Relaxed structures from a DFT study of Pb on Si's site at the Lomer edge dislocation in Si (Fd-3m)

They can include metastable forms and reference structures, such as a clean host or a free molecule. Learned potentials proposed many of the starting structures, and made any amorphous part.

The defect in the dipole's cell (PbSi559, charge +2), relaxed in r2SCAN:
560
Lattice="19.118 -19.3038 -1.9265 19.1181 19.3038 1.9234 0 0 15.3992" pbc="T T T"
Si 19.209 -17.25 0
Si 21.22 -15.867 -0.002
Si 17.405 -15.831 0.004
Si 15.897 -11.682 -0.002
Si 19.632 -11.738 -0.002
Si 23.47 -11.734 -0.003
Si 12.128 -11.559 -0.002
Si 25.448 -10.371 -0.002
Si 10.197 -10.291 0
Si 14.054 -10.294 -0.001
Si 17.785 -10.319 -0.003
Si 21.553 -10.344 -0.003
Si 8.271 -6.471 0
Si 12.111 -6.472 -0.001
Si 15.821 -6.308 -0.002
Si 19.525 -6.192 -0.003
Si 23.394 -6.168 -0.001
Si 27.334 -6.068 0.023
Si 31.294 -6.069 0.023
Si 10.193 -5.235 0
Si 6.49 -5.019 0.001
Si 13.896 -5.018 -0.001
Si 17.576 -4.81 -0.002
Si 21.391 -4.804 -0.003
Si 25.284 -4.74 0.001
Si 33.344 -4.742 0.002
Si 9.001 -1.241 0
Si 11.38 -1.242 0
Si 5.417 -0.763 0.001
Si 14.964 -0.761 -0.001
Si 1.554 -0.707 0.001
Si 18.833 -0.706 -0.001
Si 22.705 -0.664 0
Si 35.924 -0.665 0
Si 26.6 -0.499 0.031
Si 32.034 -0.498 0.032
Si 29.314 -4.681 0.141
Si 18.851 -18.593 1.923
Si 17.591 -14.481 1.928
Si 21.399 -14.497 1.923
Si 19.538 -13.103 1.925
Si 23.397 -13.136 1.923
Si 15.828 -12.995 1.923
Si 10.193 -9.012 1.924
Si 14.05 -9.01 1.923
Si 17.782 -8.983 1.922
Si 21.55 -8.954 1.922
Si 25.439 -8.95 1.932
Si 29.313 -8.934 1.926
Si 8.262 -7.745 1.925
Si 12.128 -7.745 1.925
Si 15.895 -7.62 1.923
Si 19.627 -7.56 1.923
Si 23.468 -7.571 1.924
Si 27.361 -7.508 1.938
Si 10.191 -3.991 1.925
Si 6.585 -3.719 1.926
Si 13.796 -3.719 1.923
Si 17.377 -3.455 1.922
Si 21.207 -3.433 1.922
Si 25.155 -3.343 1.924
Si 33.475 -3.345 1.925
Si 8.504 -2.474 1.925
Si 11.878 -2.473 1.925
Si 4.988 -2.094 1.925
Si 15.395 -2.091 1.924
Si 19.194 -2.048 1.924
Si 23.052 -2.018 1.923
Si 35.577 -2.019 1.923
Si 27.049 -1.897 1.92
Si 31.583 -1.897 1.92
Si 7.941 1.898 1.925
Si 12.443 1.898 1.925
Si 3.945 2.022 1.925
Si 16.442 2.022 1.925
Si 20.301 2.053 1.925
Si 24.087 2.114 1.938
Si 34.546 2.116 1.937
Si 27.631 2.475 1.92
Si 31.003 2.476 1.92
Si 10.191 3.113 1.925
Si 6.046 3.345 1.924
Si 14.339 3.344 1.925
Si 18.289 3.435 1.926
Si 22.111 3.47 1.932
Si 25.709 3.72 1.924
Si 32.926 3.72 1.921
Si 29.318 3.994 1.923
Si 8.258 7.482 1.925
Si 12.131 7.482 1.925
Si 16.037 7.568 1.924
Si 19.876 7.563 1.925
Si 23.611 7.62 1.924
Si 27.38 7.745 1.922
Si 10.194 8.924 1.925
Si 14.058 8.931 1.925
Si 17.954 8.957 1.925
Si 21.724 8.983 1.925
Si 25.458 9.01 1.924
Si 23.682 12.995 1.925
Si 16.116 13.134 1.926
Si 19.98 13.108 1.925
Si 18.117 14.498 1.925
Si 21.929 14.491 1.924
Si 29.316 -3.125 1.957
Si 19.204 -17.252 3.847
Si 21.216 -15.868 3.846
Si 17.393 -15.843 3.847
Si 15.896 -11.682 3.847
Si 19.634 -11.736 3.847
Si 12.128 -11.557 3.848
Si 10.198 -10.29 3.849
Si 14.054 -10.292 3.849
Si 17.785 -10.319 3.847
Si 21.554 -10.343 3.848
Si 8.271 -6.471 3.85
Si 12.111 -6.471 3.849
Si 15.822 -6.307 3.847
Si 19.527 -6.191 3.847
Si 23.395 -6.167 3.848
Si 27.35 -6.039 3.849
Si 31.279 -6.04 3.849
Si 10.193 -5.235 3.85
Si 13.897 -5.018 3.849
Si 17.578 -4.81 3.847
Si 21.395 -4.804 3.847
Si 25.288 -4.742 3.848
Si 33.34 -4.743 3.849
Si 9.001 -1.241 3.849
Si 14.967 -0.761 3.848
Si 18.84 -0.707 3.848
Si 22.719 -0.667 3.847
Si 35.91 -0.668 3.848
Si 26.665 -0.547 3.846
Si 31.969 -0.548 3.846
Si 7.545 0.549 3.849
Si 12.838 0.549 3.849
Si 3.605 0.67 3.85
Si 16.782 0.67 3.849
Si 20.66 0.71 3.849
Si 24.532 0.766 3.849
Si 34.103 0.767 3.847
Si 28.127 1.241 3.844
Si 30.508 1.24 3.845
Si 10.193 4.573 3.849
Si 6.171 4.741 3.849
Si 14.216 4.74 3.85
Si 18.108 4.805 3.85
Si 25.611 5.02 3.848
Si 33.019 5.02 3.846
Si 29.316 5.236 3.849
Si 8.232 6.036 3.85
Si 12.154 6.035 3.85
Si 16.109 6.166 3.85
Si 23.685 6.308 3.85
Si 27.396 6.473 3.849
Si 31.238 6.472 3.848
Si 17.958 10.347 3.85
Si 25.455 10.294 3.848
Si 23.612 11.683 3.85
Si 22.123 15.846 3.849
Si 18.299 15.868 3.85
Si 20.312 17.254 3.848
Si 23.466 -11.739 3.851
Si 25.443 -10.38 3.854
Si 6.489 -5.019 3.851
Si 29.314 -4.573 3.869
Si 11.381 -1.242 3.85
Si 5.414 -0.763 3.85
Si 1.546 -0.709 3.85
Si 21.919 4.82 3.854
Si 19.972 6.198 3.852
Si 21.725 10.319 3.85
Si 14.069 10.352 3.859
Si 16.04 11.731 3.851
Si 19.881 11.741 3.85
Si 12.147 11.795 3.864
Si 18.851 -18.593 5.773
Si 17.59 -14.481 5.766
Si 21.396 -14.5 5.772
Si 19.537 -13.104 5.769
Si 23.393 -13.142 5.772
Si 15.828 -12.996 5.771
Si 10.193 -9.012 5.774
Si 14.05 -9.009 5.773
Si 17.783 -8.982 5.771
Si 21.552 -8.954 5.772
Si 25.447 -8.938 5.772
Si 29.313 -8.929 5.772
Si 8.262 -7.744 5.775
Si 12.128 -7.744 5.774
Si 15.896 -7.619 5.773
Si 19.628 -7.559 5.772
Si 23.469 -7.569 5.772
Si 27.373 -7.487 5.772
Si 10.191 -3.991 5.774
Si 6.584 -3.719 5.776
Si 13.797 -3.719 5.773
Si 17.379 -3.454 5.771
Si 21.211 -3.433 5.771
Si 25.163 -3.343 5.771
Si 33.467 -3.345 5.772
Si 29.316 -3.112 5.772
Si 8.504 -2.474 5.775
Si 11.878 -2.473 5.775
Si 4.986 -2.094 5.775
Si 15.396 -2.091 5.773
Si 19.197 -2.049 5.773
Si 23.059 -2.019 5.772
Si 35.57 -2.021 5.772
Si 27.06 -1.896 5.772
Si 31.571 -1.896 5.772
Si 7.94 1.897 5.774
Si 12.444 1.897 5.774
Si 3.942 2.021 5.774
Si 16.445 2.021 5.774
Si 20.305 2.05 5.772
Si 24.106 2.095 5.772
Si 34.526 2.098 5.771
Si 27.629 2.471 5.771
Si 31.005 2.472 5.771
Si 10.191 3.112 5.774
Si 6.045 3.344 5.774
Si 14.341 3.342 5.774
Si 18.293 3.433 5.774
Si 22.123 3.458 5.775
Si 25.711 3.719 5.773
Si 32.925 3.719 5.77
Si 29.318 3.989 5.772
Si 8.257 7.48 5.776
Si 12.131 7.479 5.776
Si 16.041 7.563 5.777
Si 19.875 7.565 5.775
Si 23.612 7.621 5.774
Si 27.38 7.747 5.772
Si 10.194 8.922 5.776
Si 14.063 8.923 5.78
Si 17.954 8.957 5.775
Si 21.725 8.983 5.775
Si 25.458 9.011 5.774
Si 23.681 12.996 5.774
Si 16.114 13.134 5.775
Si 19.978 13.109 5.774
Si 18.113 14.497 5.774
Si 21.927 14.491 5.774
Si 19.208 -17.25 7.697
Si 21.219 -15.868 7.697
Si 17.405 -15.831 7.69
Si 15.897 -11.683 7.696
Si 19.631 -11.739 7.696
Si 23.466 -11.739 7.694
Si 12.128 -11.559 7.697
Si 25.443 -10.38 7.691
Si 10.197 -10.291 7.699
Si 14.054 -10.294 7.698
Si 17.785 -10.32 7.696
Si 21.552 -10.346 7.696
Si 8.271 -6.471 7.7
Si 12.111 -6.471 7.699
Si 15.822 -6.307 7.697
Si 19.527 -6.191 7.696
Si 23.395 -6.167 7.696
Si 27.35 -6.039 7.695
Si 31.279 -6.04 7.695
Si 10.193 -5.234 7.7
Si 6.489 -5.019 7.7
Si 13.897 -5.018 7.698
Si 17.578 -4.81 7.697
Si 21.395 -4.804 7.696
Si 25.288 -4.742 7.695
Si 33.34 -4.743 7.696
Si 29.314 -4.573 7.676
Si 9.001 -1.241 7.699
Si 11.381 -1.242 7.7
Si 5.414 -0.763 7.7
Si 14.967 -0.761 7.698
Si 1.546 -0.709 7.699
Si 18.84 -0.707 7.697
Si 22.719 -0.667 7.695
Si 35.91 -0.668 7.695
Si 26.665 -0.547 7.697
Si 31.969 -0.548 7.697
Si 7.545 0.549 7.699
Si 12.838 0.549 7.699
Si 3.605 0.67 7.699
Si 16.782 0.67 7.699
Si 20.66 0.71 7.698
Si 24.532 0.766 7.697
Si 34.103 0.767 7.695
Si 28.126 1.241 7.698
Si 30.508 1.24 7.698
Si 10.193 4.571 7.699
Si 6.171 4.739 7.698
Si 14.216 4.738 7.699
Si 18.111 4.801 7.699
Si 21.92 4.819 7.693
Si 25.611 5.019 7.697
Si 33.019 5.02 7.695
Si 29.315 5.236 7.694
Si 8.232 6.033 7.699
Si 12.155 6.032 7.699
Si 16.113 6.159 7.699
Si 19.973 6.197 7.697
Si 23.686 6.307 7.699
Si 27.397 6.473 7.696
Si 31.238 6.472 7.695
Si 17.956 10.347 7.7
Si 21.724 10.32 7.699
Si 25.454 10.294 7.698
Si 14.061 10.364 7.699
Si 16.039 11.732 7.699
Si 19.879 11.741 7.699
Si 23.612 11.683 7.699
Si 12.134 11.816 7.699
Si 22.121 15.846 7.699
Si 18.295 15.868 7.699
Si 20.309 17.253 7.698
Si 18.86 -18.592 9.622
Si 17.589 -14.483 9.621
Si 21.399 -14.497 9.622
Si 19.537 -13.105 9.622
Si 23.397 -13.136 9.622
Si 15.829 -12.995 9.622
Si 10.192 -9.013 9.623
Si 14.049 -9.011 9.622
Si 17.782 -8.983 9.621
Si 21.55 -8.955 9.621
Si 25.439 -8.95 9.612
Si 29.313 -8.934 9.618
Si 8.262 -7.745 9.625
Si 12.128 -7.745 9.624
Si 15.895 -7.62 9.622
Si 19.627 -7.56 9.621
Si 23.468 -7.571 9.62
Si 27.361 -7.508 9.607
Si 10.191 -3.991 9.624
Si 6.585 -3.719 9.625
Si 13.796 -3.719 9.623
Si 17.377 -3.455 9.621
Si 21.207 -3.433 9.621
Si 25.155 -3.343 9.618
Si 33.475 -3.345 9.619
Si 29.316 -3.124 9.587
Si 8.504 -2.474 9.624
Si 11.878 -2.473 9.624
Si 4.988 -2.094 9.625
Si 15.395 -2.091 9.623
Si 19.194 -2.048 9.623
Si 23.052 -2.018 9.621
Si 35.577 -2.019 9.621
Si 27.049 -1.897 9.624
Si 31.583 -1.897 9.624
Si 7.941 1.897 9.624
Si 12.443 1.897 9.624
Si 3.945 2.022 9.624
Si 16.442 2.021 9.623
Si 20.301 2.052 9.621
Si 24.087 2.114 9.607
Si 34.546 2.116 9.605
Si 27.631 2.475 9.622
Si 31.003 2.476 9.623
Si 10.191 3.112 9.624
Si 6.046 3.344 9.624
Si 14.34 3.342 9.625
Si 18.29 3.434 9.625
Si 22.111 3.47 9.618
Si 25.709 3.72 9.622
Si 32.926 3.72 9.62
Si 29.318 3.994 9.62
Si 8.257 7.48 9.622
Si 12.131 7.479 9.622
Si 16.041 7.562 9.621
Si 19.877 7.562 9.623
Si 23.612 7.62 9.623
Si 27.38 7.745 9.621
Si 10.194 8.922 9.621
Si 14.063 8.922 9.618
Si 17.955 8.955 9.623
Si 21.724 8.982 9.624
Si 25.458 9.01 9.623
Si 23.681 12.996 9.624
Si 16.114 13.134 9.623
Si 19.978 13.109 9.624
Si 18.113 14.497 9.624
Si 21.927 14.491 9.624
Si 29.314 -4.681 11.403
Si 19.208 -17.249 11.548
Si 21.22 -15.866 11.547
Si 17.4 -15.836 11.547
Si 15.897 -11.682 11.547
Si 19.632 -11.738 11.547
Si 23.47 -11.734 11.547
Si 12.128 -11.559 11.547
Si 25.448 -10.371 11.547
Si 10.198 -10.292 11.549
Si 14.054 -10.293 11.548
Si 17.785 -10.319 11.546
Si 21.553 -10.344 11.547
Si 8.271 -6.472 11.549
Si 12.111 -6.472 11.548
Si 15.82 -6.308 11.546
Si 19.525 -6.192 11.545
Si 23.393 -6.168 11.545
Si 27.334 -6.068 11.521
Si 31.294 -6.069 11.522
Si 10.193 -5.235 11.549
Si 13.896 -5.019 11.548
Si 17.576 -4.81 11.547
Si 21.391 -4.804 11.546
Si 25.284 -4.74 11.541
Si 33.344 -4.742 11.542
Si 9.001 -1.241 11.549
Si 11.38 -1.242 11.549
Si 5.417 -0.763 11.549
Si 14.964 -0.761 11.547
Si 1.554 -0.708 11.548
Si 18.833 -0.706 11.546
Si 22.705 -0.664 11.543
Si 35.924 -0.665 11.543
Si 26.6 -0.498 11.512
Si 32.034 -0.498 11.511
Si 7.546 0.549 11.549
Si 12.836 0.549 11.549
Si 3.61 0.671 11.549
Si 16.777 0.671 11.549
Si 20.652 0.712 11.547
Si 24.496 0.796 11.529
Si 34.139 0.798 11.527
Si 28.123 1.239 11.546
Si 30.511 1.239 11.547
Si 10.193 4.573 11.549
Si 6.172 4.741 11.548
Si 14.215 4.74 11.549
Si 18.108 4.805 11.549
Si 21.921 4.818 11.547
Si 25.61 5.019 11.547
Si 33.021 5.02 11.545
Si 29.315 5.236 11.546
Si 8.232 6.036 11.548
Si 12.154 6.035 11.548
Si 16.109 6.165 11.549
Si 19.973 6.196 11.549
Si 23.684 6.308 11.549
Si 27.396 6.472 11.547
Si 31.238 6.472 11.546
Si 17.958 10.346 11.548
Si 21.725 10.319 11.549
Si 25.455 10.293 11.547
Si 14.069 10.352 11.539
Si 16.04 11.73 11.547
Si 19.881 11.741 11.548
Si 23.612 11.682 11.549
Si 12.147 11.795 11.533
Si 22.123 15.846 11.549
Si 18.299 15.868 11.548
Si 20.312 17.254 11.548
Si 6.49 -5.02 11.55
Si 18.86 -18.591 13.474
Si 17.589 -14.483 13.473
Si 21.399 -14.497 13.472
Si 19.537 -13.105 13.472
Si 23.397 -13.136 13.472
Si 15.829 -12.995 13.472
Si 10.192 -9.013 13.473
Si 14.05 -9.01 13.472
Si 17.783 -8.983 13.471
Si 21.552 -8.953 13.471
Si 25.45 -8.935 13.472
Si 29.313 -8.932 13.472
Si 8.262 -7.745 13.475
Si 12.128 -7.745 13.474
Si 15.896 -7.62 13.472
Si 19.628 -7.559 13.471
Si 23.47 -7.568 13.472
Si 27.378 -7.487 13.472
Si 10.191 -3.992 13.474
Si 6.588 -3.72 13.475
Si 13.793 -3.72 13.473
Si 17.367 -3.456 13.471
Si 21.18 -3.435 13.471
Si 33.538 -3.351 13.472
Si 25.092 -3.348 13.471
Pb 29.318 -3 13.472
Si 8.507 -2.474 13.474
Si 11.877 -2.473 13.475
Si 4.994 -2.094 13.475
Si 15.389 -2.091 13.473
Si 19.179 -2.047 13.473
Si 23.015 -2.019 13.472
Si 35.614 -2.02 13.472
Si 26.841 -1.775 13.471
Si 31.793 -1.774 13.471
Si 7.941 1.898 13.474
Si 12.442 1.898 13.474
Si 3.945 2.023 13.474
Si 16.442 2.022 13.474
Si 20.301 2.053 13.473
Si 24.094 2.108 13.472
Si 34.539 2.11 13.471
Si 27.63 2.474 13.471
Si 31.004 2.474 13.471
Si 10.191 3.113 13.474
Si 6.046 3.345 13.474
Si 14.339 3.344 13.475
Si 18.289 3.435 13.475
Si 22.115 3.466 13.475
Si 25.709 3.72 13.473
Si 32.926 3.72 13.47
Si 29.317 3.992 13.471
Si 8.258 7.482 13.473
Si 12.131 7.481 13.473
Si 16.037 7.567 13.474
Si 19.876 7.563 13.474
Si 23.611 7.62 13.473
Si 27.38 7.745 13.472
Si 10.194 8.924 13.472
Si 14.058 8.931 13.473
Si 17.954 8.956 13.474
Si 21.724 8.983 13.475
Si 25.458 9.01 13.473
Si 23.682 12.995 13.473
Si 16.116 13.133 13.472
Si 19.98 13.108 13.473
Si 18.117 14.498 13.473
Si 21.929 14.491 13.474
Si 7.547 0.55 15.399
Si 12.836 0.549 15.399
Si 3.61 0.671 15.4
Si 16.777 0.671 15.4
Si 20.651 0.712 15.399
Si 24.496 0.796 15.417
Si 34.139 0.798 15.415
Si 28.123 1.239 15.395
Si 30.511 1.238 15.396
Si 10.193 4.573 15.399
Si 6.172 4.742 15.399
Si 14.215 4.74 15.399
Si 18.108 4.805 15.399
Si 21.921 4.818 15.4
Si 25.61 5.019 15.398
Si 33.021 5.02 15.396
Si 29.315 5.236 15.396
Si 8.232 6.036 15.399
Si 12.154 6.035 15.399
Si 16.109 6.166 15.399
Si 19.973 6.196 15.4
Si 23.684 6.308 15.399
Si 27.396 6.472 15.397
Si 31.238 6.472 15.396
Si 17.956 10.347 15.399
Si 21.723 10.32 15.399
Si 25.454 10.294 15.398
Si 14.058 10.367 15.399
Si 16.038 11.733 15.399
Si 19.879 11.742 15.399
Si 23.612 11.683 15.399
Si 12.13 11.816 15.398
Si 22.133 15.845 15.399
Si 18.326 15.866 15.399
Si 20.328 17.255 15.398
